Relaxed structures from a DFT study of one Hf atom on free-standing monolayer 1H-MoS2 with two neighbouring S vacancies in the upper face

They can include metastable forms and reference structures, such as a clean host or a free molecule. Learned potentials proposed many of the starting structures, and made any amorphous part.

A slab (HfMo27S52, net moment 2 μB), relaxed in r2SCAN+rVV10:
80
Lattice="14.2758 8.2421 0 -14.2758 8.2421 0 0 0 17" pbc="T T F"
S -1.425 1.191 6.354
S -11.25 9.498 6.578
S -10.016 6.726 6.88
S -2.562 14.953 6.879
S 10.055 9.587 6.955
S 0.819 15.225 6.951
S -2.306 4.236 7.15
S -6.939 6.836 7.144
S 8.602 6.81 7.113
S -8.433 9.622 7.066
S -0.756 12.364 7.091
S 2.417 12.362 7.077
S -5.477 4.142 7.171
S 3.954 4.169 7.186
S -3.865 6.871 7.249
S 5.505 6.856 7.218
S -5.435 9.606 7.226
S -2.323 9.648 7.238
S 0.827 9.639 7.232
S 3.956 9.605 7.212
S 7.067 9.589 7.165
S -3.972 12.327 7.174
S 5.64 12.32 7.152
S -7.133 12.357 7.206
Hf 0.749 1.444 7.263
S 2.361 6.816 7.31
S -0.737 6.947 7.257
S 0.718 3.914 7.628
Mo -11.51 7.824 8.284
Mo 13.168 7.89 8.26
Mo -2.491 2.178 8.384
Mo -10.121 10.422 8.484
Mo 0.838 13.393 8.511
Mo -8.584 7.755 8.598
Mo 10.248 7.762 8.55
Mo -2.348 13.332 8.63
Mo 4.022 13.316 8.614
Mo -7.064 5.03 8.719
Mo 7.111 7.771 8.737
Mo 5.554 10.533 8.745
Mo 8.689 10.52 8.671
Mo 2.405 10.607 8.742
Mo -5.545 13.281 8.728
Mo -3.881 5.003 8.754
Mo 5.554 5.018 8.764
Mo -5.456 7.775 8.783
Mo -2.318 7.84 8.821
Mo 3.966 7.796 8.802
Mo 0.817 7.851 8.839
Mo -7.042 10.519 8.755
Mo -3.907 10.561 8.786
Mo -0.741 10.62 8.757
Mo 2.409 4.996 8.904
Mo -0.759 5.227 8.901
Mo -0.138 2.559 9.505
S -13.421 8.614 9.572
S -10.3 6.987 10.101
S 11.965 7.032 10.091
S 10.367 9.571 10.094
S -2.201 3.828 10.238
S 8.765 6.893 10.238
S -8.717 9.534 10.195
S 5.554 12.415 10.246
S -0.683 12.59 10.183
S 2.365 12.573 10.173
S 4.002 3.889 10.253
S -5.498 4.08 10.278
S -3.893 6.824 10.347
S -7.099 6.859 10.267
S 5.562 6.851 10.333
S -5.485 9.618 10.344
S 7.152 9.616 10.285
S -2.312 9.716 10.35
S 0.841 9.745 10.34
S 3.969 9.677 10.323
S -7.105 12.363 10.311
S -3.888 12.453 10.27
S 2.424 6.904 10.387
S -0.775 7.028 10.443
S 0.795 4.406 10.646

A slab (HfMo27S52, net moment 2 μB), relaxed in r2SCAN+rVV10:
80
Lattice="14.2758 8.2421 0 -14.2758 8.2421 0 0 0 17" pbc="T T F"
S -11.007 9.248 6.436
S 0.778 15.16 6.861
S -1.248 1.395 7.087
S -9.999 6.641 7.051
Hf 1.127 1.501 7.173
S 3.994 4.167 7.219
S 11.826 6.871 7.16
S 2.401 12.312 7.165
S -0.789 12.366 7.193
S -2.473 4.211 7.341
S -7 6.825 7.339
S 2.36 6.849 7.326
S -0.827 6.93 7.33
S 5.557 6.862 7.343
S 8.701 6.86 7.345
S -8.449 9.591 7.251
S 0.786 9.607 7.298
S 3.967 9.586 7.318
S 10.093 9.611 7.265
S 5.647 12.269 7.311
S -7.09 12.36 7.343
S -3.968 12.368 7.329
S -5.55 4.111 7.401
S -3.957 6.879 7.408
S -5.473 9.612 7.383
S -2.38 9.642 7.351
S 7.095 9.577 7.368
S 0.71 3.991 7.457
Mo -11.711 7.62 8.29
Mo 13.485 7.793 8.5
Mo -10.239 10.467 8.576
Mo 0.827 13.419 8.585
Mo 3.993 13.224 8.742
Mo -2.608 2.286 8.796
Mo -8.659 7.734 8.774
Mo 10.322 7.81 8.842
Mo -0.762 10.59 8.841
Mo 2.364 10.551 8.819
Mo -2.328 13.343 8.786
Mo -7.128 5.021 8.922
Mo 2.395 4.996 8.86
Mo 5.549 5.003 8.858
Mo -0.832 5.151 8.914
Mo -2.369 7.833 8.935
Mo 0.781 7.795 8.883
Mo 3.948 7.768 8.884
Mo 7.125 7.761 8.923
Mo -7.067 10.531 8.908
Mo 5.53 10.494 8.908
Mo 8.645 10.509 8.939
Mo -3.924 10.573 8.926
Mo -5.527 13.289 8.906
Mo -3.982 5.047 8.965
Mo -5.517 7.795 8.958
Mo -0.115 2.49 9.247
S 2.006 1.274 9.535
S -10.446 6.888 10.178
S 3.933 3.953 10.315
S 12.14 7.012 10.278
S -8.807 9.585 10.299
S 2.307 12.513 10.264
S -0.659 12.559 10.28
S 2.379 6.83 10.421
S 5.519 6.816 10.446
S 8.776 6.875 10.448
S 3.902 9.623 10.431
S 0.805 9.671 10.408
S 5.487 12.367 10.42
S -3.868 12.452 10.431
S -2.327 4.041 10.458
S -5.582 4.108 10.51
S 7.137 4.129 10.453
S -7.177 6.877 10.455
S -3.941 6.888 10.522
S -0.792 6.941 10.489
S -5.514 9.648 10.502
S 7.078 9.578 10.501
S 10.29 9.578 10.462
S -2.315 9.706 10.465
S 0.756 4.235 10.564

A slab (HfMo27S52, net moment 2 μB), relaxed in r2SCAN+rVV10:
80
Lattice="14.2758 8.2421 0 -14.2758 8.2421 0 0 0 17" pbc="T T F"
Hf 0.892 1.156 6.389
S -11.158 9.498 6.855
S 0.813 15.169 6.911
S -1.29 1.386 7.167
S -10.107 6.787 7.223
S 11.766 6.847 7.23
S 2.404 12.333 7.241
S 0.762 3.898 7.279
S -0.822 6.871 7.347
S 0.79 9.599 7.333
S -0.805 12.357 7.259
S 4.047 4.133 7.363
S -2.512 4.181 7.353
S 2.386 6.83 7.353
S 5.576 6.865 7.449
S -8.514 9.634 7.438
S -2.396 9.627 7.403
S 3.982 9.59 7.389
S 10.148 9.654 7.42
S 5.614 12.32 7.403
S -3.994 12.359 7.424
S -5.582 4.123 7.483
S -7.068 6.866 7.458
S -3.993 6.894 7.458
S 8.698 6.878 7.464
S -5.515 9.629 7.493
S 7.116 9.603 7.472
S -7.098 12.37 7.485
Mo -11.819 7.734 8.523
Mo -0.808 15.992 8.547
Mo 0.811 13.412 8.654
Mo 3.959 13.276 8.838
Mo 0.362 2.161 8.852
Mo -2.466 2.368 8.882
Mo 2.373 4.945 8.851
Mo -0.827 4.998 8.853
Mo -8.701 7.778 8.941
Mo 0.786 7.758 8.891
Mo 10.335 7.815 8.949
Mo -10.234 10.52 8.857
Mo 2.361 10.545 8.873
Mo -0.764 10.565 8.884
Mo -2.336 13.326 8.86
Mo -7.15 5.044 9.018
Mo 5.553 5.034 8.998
Mo -3.987 5.062 9.011
Mo 8.751 5.061 9.026
Mo -5.532 7.803 9.048
Mo -2.364 7.796 8.963
Mo 3.941 7.763 8.952
Mo 7.128 7.788 9.035
Mo 5.523 10.521 8.99
Mo 8.669 10.541 9.042
Mo -3.924 10.557 9.01
Mo -7.079 10.547 9.06
S -12.137 9.456 10.135
S -10.483 6.89 10.332
S -0.665 12.528 10.343
S 2.278 12.5 10.331
S 0.724 3.981 10.382
S 2.335 6.775 10.442
S 0.799 9.623 10.438
S -2.124 15.236 10.36
S -2.325 4.105 10.505
S 3.899 4.051 10.465
S -0.764 6.815 10.451
S -8.769 9.601 10.523
S 3.885 9.623 10.496
S 10.375 9.629 10.532
S -2.291 9.654 10.512
S -3.854 12.435 10.522
S 5.461 12.39 10.506
S -5.571 4.142 10.592
S 7.146 4.158 10.593
S -7.174 6.883 10.569
S -3.918 6.889 10.574
S 5.502 6.865 10.556
S 8.785 6.904 10.562
S -5.49 9.642 10.611
S 7.085 9.619 10.596

A slab (HfMo27S52, net moment 2 μB), relaxed in r2SCAN+rVV10:
80
Lattice="14.2758 8.2421 0 -14.2758 8.2421 0 0 0 17" pbc="T T F"
S -0.829 1.642 6.703
S 0.901 15.011 6.684
S -2.565 15.001 6.857
S 2.371 1.398 7.033
S -2.438 4.229 7.008
S 0.817 4.197 7.032
S -10.272 6.883 7.042
S 10.255 9.666 7.01
S -0.878 12.334 7.023
S 2.487 12.297 6.965
S -5.569 4.159 7.116
S -0.818 6.938 7.113
S 8.674 6.878 7.14
S 0.769 9.626 7.113
S 3.983 9.586 7.131
S 7.125 9.607 7.132
S 5.597 12.356 7.099
S 3.954 4.107 7.19
S 7.102 4.129 7.212
S 5.534 6.849 7.189
S -7.147 6.913 7.159
S -3.998 6.937 7.153
S 2.377 6.883 7.151
S -8.76 9.653 7.189
S -5.592 9.652 7.207
S -2.405 9.653 7.166
S -4.032 12.352 7.159
Hf 13.483 7.886 8.087
Mo -2.36 2.352 8.447
Mo 0.827 13.278 8.395
Mo 0.68 2.304 8.458
Mo -12.01 7.726 8.48
Mo -0.813 5.054 8.598
Mo 10.348 7.848 8.577
Mo 2.377 10.544 8.632
Mo 8.731 10.554 8.65
Mo -2.39 13.318 8.613
Mo 3.97 13.293 8.586
Mo 3.869 2.256 8.712
Mo 2.345 5.037 8.692
Mo -7.144 5.058 8.685
Mo -3.975 5.071 8.661
Mo 8.715 5.065 8.733
Mo -8.771 7.797 8.694
Mo -5.575 7.811 8.74
Mo -2.392 7.819 8.709
Mo 0.777 7.807 8.687
Mo 3.95 7.79 8.723
Mo 7.13 7.799 8.719
Mo 5.553 10.541 8.681
Mo -3.98 10.565 8.744
Mo -0.782 10.586 8.674
Mo 5.518 5.034 8.763
Mo -7.181 10.548 8.771
S 2.006 1.197 10.135
S 0.691 4.019 10.141
S -2.338 4.059 10.131
S -10.473 6.865 10.143
S 12.104 7.004 10.124
S 10.457 9.665 10.11
S 2.333 12.462 10.093
S -5.543 4.131 10.224
S -0.803 6.847 10.22
S 8.801 6.947 10.227
S 0.801 9.66 10.221
S 3.943 9.659 10.236
S 7.16 9.651 10.243
S 5.517 12.394 10.206
S -0.737 12.558 10.212
Mo 0.237 14.889 10.18
S 3.879 4.086 10.282
S 7.125 4.15 10.316
S -7.189 6.875 10.265
S -3.965 6.87 10.263
S 2.338 6.866 10.26
S 5.538 6.891 10.294
S -8.823 9.598 10.285
S -5.568 9.637 10.311
S -2.35 9.664 10.264
S -3.927 12.434 10.258

A slab (HfMo27S52), relaxed in r2SCAN+rVV10:
80
Lattice="14.2758 8.2421 0 -14.2758 8.2421 0 0 0 17" pbc="T T F"
Hf -0.727 15.98 6.082
S -0.829 1.384 7.64
S -11.793 9.661 7.571
S -2.404 4.132 7.714
S 0.825 4.144 7.676
S -10.258 6.874 7.688
S 11.906 6.901 7.684
S 10.264 9.632 7.721
S -0.786 12.321 7.71
S 2.392 12.329 7.718
S 0.837 15.071 7.653
S -5.56 4.126 7.788
S 4.006 4.141 7.766
S -7.115 6.871 7.785
S -3.964 6.87 7.792
S -0.788 6.868 7.766
S 2.399 6.876 7.778
S 5.564 6.874 7.81
S 8.722 6.879 7.795
S -8.681 9.63 7.77
S -5.537 9.616 7.805
S -2.377 9.602 7.787
S 0.802 9.601 7.781
S 3.976 9.608 7.797
S 7.129 9.617 7.802
S -7.117 12.372 7.803
S -3.959 12.357 7.782
S 5.561 12.359 7.779
Mo 0.858 2.196 9.085
Mo -11.92 7.875 9.107
Mo -2.391 2.25 9.206
Mo 0.772 13.283 9.208
Mo -0.743 16.049 9.198
Mo -7.141 5.044 9.343
Mo -3.956 5.024 9.327
Mo -0.786 4.989 9.269
Mo 2.386 5.017 9.295
Mo -8.726 7.793 9.306
Mo -2.367 7.771 9.341
Mo 0.801 7.768 9.332
Mo 10.348 7.826 9.302
Mo -10.317 10.522 9.28
Mo -3.945 10.535 9.35
Mo -0.783 10.534 9.323
Mo 2.378 10.538 9.328
Mo 8.731 10.534 9.338
Mo -2.32 13.298 9.275
Mo 3.938 13.3 9.282
Mo 5.565 5.037 9.355
Mo -5.543 7.782 9.357
Mo 3.968 7.782 9.359
Mo 7.15 7.792 9.363
Mo -7.125 10.537 9.354
Mo 5.549 10.54 9.354
Mo -5.522 13.293 9.35
S 2.226 1.288 10.799
S -2.325 4.025 10.823
S 0.772 3.95 10.753
S -10.448 6.925 10.773
S -0.748 12.438 10.847
S 2.328 12.446 10.831
S -2.201 15.206 10.815
S -5.542 4.123 10.894
S 3.942 4.087 10.871
S -3.946 6.846 10.902
S -0.777 6.804 10.865
S 2.369 6.827 10.889
S -7.164 6.877 10.896
S 5.558 6.868 10.918
S 8.784 6.893 10.892
S -8.758 9.611 10.874
S -5.536 9.621 10.912
S -2.353 9.615 10.898
S 0.796 9.614 10.885
S 3.953 9.631 10.907
S 7.15 9.631 10.913
S 10.402 9.62 10.864
S -7.116 12.371 10.911
S -3.898 12.4 10.877
S 5.512 12.4 10.878

A slab (HfMo27S52, net moment 2 μB), relaxed in r2SCAN+rVV10:
80
Lattice="14.2758 8.2421 0 -14.2758 8.2421 0 0 0 17" pbc="T T F"
S -1.365 1.143 6.361
S -11.297 9.362 6.532
S 0.782 15.059 6.751
S -10.1 6.726 6.943
S -2.49 14.98 6.889
S 10.13 9.577 6.983
S -0.776 12.319 7.045
S 2.407 12.31 7.031
S 8.66 6.812 7.116
S 5.647 12.309 7.139
Hf 0.775 1.589 7.223
S -5.49 4.137 7.191
S -2.316 4.214 7.186
S 3.94 4.16 7.185
S -7.035 6.845 7.185
S 5.535 6.845 7.206
S -8.569 9.608 7.152
S -5.512 9.587 7.236
S -2.377 9.627 7.218
S 0.804 9.61 7.191
S 3.98 9.595 7.176
S 7.115 9.582 7.161
S -7.142 12.335 7.206
S -3.992 12.315 7.153
S -3.93 6.853 7.266
S -0.783 6.946 7.251
S 2.366 6.852 7.271
S 0.706 4.022 7.59
Mo -11.83 7.642 8.246
Mo 13.395 7.768 8.202
Mo -2.417 2.155 8.428
Mo 0.824 13.378 8.464
Mo 10.321 7.762 8.559
Mo -10.303 10.491 8.565
Mo -2.338 13.296 8.6
Mo 3.991 13.252 8.596
Mo -7.095 5.019 8.739
Mo -8.696 7.743 8.654
Mo 7.149 7.762 8.726
Mo 5.569 10.519 8.726
Mo 8.724 10.51 8.685
Mo -0.762 10.587 8.718
Mo 2.391 10.568 8.696
Mo -5.539 13.272 8.722
Mo -3.904 4.99 8.777
Mo 5.546 5.008 8.758
Mo -5.523 7.767 8.804
Mo -2.365 7.838 8.813
Mo 0.801 7.844 8.814
Mo 3.98 7.804 8.771
Mo -7.102 10.513 8.773
Mo -3.949 10.552 8.772
Mo 2.422 5.062 8.879
Mo -0.791 5.244 8.908
Mo -0.088 2.637 9.489
S 1.928 1.275 9.597
S 12.117 7.005 10.024
S -10.47 6.885 10.066
S 10.417 9.555 10.119
S 2.334 12.516 10.139
S -0.687 12.554 10.147
S 8.811 6.885 10.23
S -8.806 9.569 10.209
S 5.529 12.38 10.244
S -2.195 3.827 10.271
S 3.97 3.985 10.292
S -5.512 4.066 10.297
S -7.173 6.849 10.299
S 5.578 6.856 10.308
S -5.529 9.618 10.35
S 7.168 9.6 10.275
S -2.342 9.717 10.329
S 0.824 9.729 10.306
S 3.969 9.672 10.292
S -7.114 12.364 10.311
S -3.886 12.443 10.254
S -3.934 6.825 10.356
S 2.435 6.946 10.368
S -0.805 7.049 10.432
S 0.809 4.49 10.639

A slab (HfMo27S52, net moment 2 μB), relaxed in r2SCAN+rVV10:
80
Lattice="14.2758 8.2421 0 -14.2758 8.2421 0 0 0 17" pbc="T T F"
S 2.912 1.688 5.667
Hf 1.647 0.954 7.341
S -0.805 1.394 7.971
S 0.801 15.096 7.972
S -2.418 4.143 8.099
S 0.834 4.051 8.147
S -10.355 6.946 8.147
S 11.93 6.892 8.062
S 10.293 9.637 8.108
S -0.787 12.344 8.108
S 2.375 12.325 8.099
S 3.908 4.029 8.239
S -5.582 4.127 8.165
S 7.105 4.106 8.221
S 2.376 6.823 8.201
S 5.533 6.823 8.212
S -7.183 6.895 8.201
S -4.004 6.886 8.178
S -0.807 6.874 8.152
S 8.725 6.864 8.176
S -8.837 9.619 8.239
S -5.604 9.629 8.212
S -2.409 9.623 8.174
S 0.779 9.594 8.165
S 3.957 9.58 8.178
S 7.126 9.594 8.174
S -3.972 12.373 8.177
S 5.546 12.355 8.152
Mo 13.567 7.838 9.506
Mo -2.333 2.291 9.593
Mo 0.814 13.325 9.593
Mo 0.65 2.257 9.711
Mo -7.165 5.037 9.728
Mo -3.982 5.03 9.708
Mo -0.809 5.011 9.674
Mo 8.731 5.045 9.746
Mo -12.001 7.683 9.711
Mo -2.397 7.785 9.723
Mo 0.776 7.767 9.728
Mo 7.142 7.772 9.742
Mo 10.375 7.818 9.669
Mo -3.978 10.548 9.743
Mo -0.797 10.543 9.708
Mo 2.362 10.527 9.708
Mo 5.54 10.523 9.723
Mo 8.729 10.529 9.708
Mo -2.322 13.325 9.67
Mo 3.931 13.285 9.674
Mo 3.816 2.208 9.787
Mo 2.346 4.982 9.761
Mo 5.515 4.997 9.781
Mo -8.792 7.79 9.761
Mo -5.583 7.789 9.754
Mo 3.95 7.762 9.754
Mo -7.195 10.526 9.781
S -2.351 4.043 11.215
S 12.117 7 11.168
S 10.422 9.628 11.215
S 2.322 12.434 11.215
S -0.73 12.46 11.215
S 2.087 1.21 11.259
S 0.693 4.043 11.271
S 3.904 4.04 11.333
S -5.561 4.112 11.271
S 7.135 4.124 11.321
S -10.432 6.827 11.271
S -0.818 6.833 11.259
S 2.348 6.842 11.302
S -7.18 6.861 11.302
S -3.973 6.853 11.284
S 5.546 6.855 11.312
S 8.793 6.899 11.267
S -8.829 9.61 11.333
S -5.57 9.624 11.312
S -2.379 9.63 11.28
S 0.777 9.619 11.271
S 3.945 9.624 11.284
S 7.146 9.616 11.28
S -3.908 12.414 11.267
S 5.504 12.366 11.259
